Relaxed surfaces of TlAlSiS4 (P2)

Miller indices refer to the conventional cell with roughly a = 7.2 Å, b = 5.2 Å, c = 5.2 Å, beta = 110.9°. A slab's termination, or an adsorbate's site, needn't be the most stable one. Unless it was free, the lattice is the bulk crystal's, which may come from another functional.

A (100) slab (4 Al, 16 S, 4 Si and 4 Tl atoms), relaxed in r2SCAN:
28
Lattice="7.0373 0 0 0.1092 7.0364 0 0 0 28.5744" pbc="T T F"
Tl 5.479 6.936 7.599
S 0.185 1.708 9.381
S 3.604 1.709 9.413
S 3.812 5.15 9.401
S 7.09 5.151 9.43
Si 1.878 1.647 10.692
Al 1.949 5.2 10.704
Al 5.432 1.705 10.785
Si 5.436 5.185 10.791
S 1.904 3.335 12.016
S 1.954 7.03 12.048
S 5.409 3.531 12.145
S 5.488 6.877 12.106
Tl 3.595 1.568 14.27
Tl 0.172 5.045 14.304
S 2.163 6.828 16.43
S 5.608 3.319 16.526
S 5.509 6.855 16.468
S 1.912 3.327 16.558
Si 3.817 6.829 17.784
Al 0.337 6.879 17.79
Si 0.224 3.327 17.882
Al 3.778 3.343 17.87
S 3.699 1.448 19.144
S 0.259 1.633 19.194
S 0.313 5.052 19.161
S 3.757 5.206 19.173
Tl 5.568 6.845 20.975

A (100) slab (6 Al, 24 S, 6 Si and 6 Tl atoms), relaxed in r2SCAN with the first 16 atoms held:
42
Lattice="7.0373 0 0 0.1092 7.0364 0 0 0 35.6616" pbc="T T F"
Tl 3.626 1.558 14.287
Tl 0.162 5.076 14.287
S 1.927 3.339 16.509
S 5.619 3.324 16.48
S 2.155 6.842 16.48
S 5.5 6.857 16.509
Si 0.24 3.327 17.831
Al 3.789 3.357 17.831
Si 3.813 6.845 17.831
Al 0.325 6.875 17.831
S 3.742 1.496 19.153
S 0.211 1.669 19.182
S 0.278 5.014 19.153
S 3.784 5.187 19.182
Tl 1.988 3.222 21.374
Tl 5.561 6.741 21.374
Tl 5.48 6.931 7.602
S 0.187 1.71 9.382
S 3.605 1.71 9.414
S 3.814 5.148 9.402
S 7.094 5.149 9.431
Si 1.88 1.649 10.695
Al 1.952 5.199 10.707
Al 5.433 1.707 10.784
Si 5.438 5.184 10.79
S 1.909 3.335 12.021
S 1.959 7.03 12.049
S 5.41 3.532 12.145
S 5.486 6.877 12.103
S 0.416 1.457 23.516
S 3.762 1.481 23.558
S 0.274 4.995 23.64
S 3.969 4.989 23.613
Si 2.068 1.459 24.872
Al 5.628 1.508 24.878
Al 2.138 5.01 24.955
Si 5.625 4.993 24.967
S 2.059 3.115 26.23
S 5.712 6.717 26.247
S 5.659 3.299 26.28
S 2.116 6.872 26.26
Tl 3.816 1.474 28.06
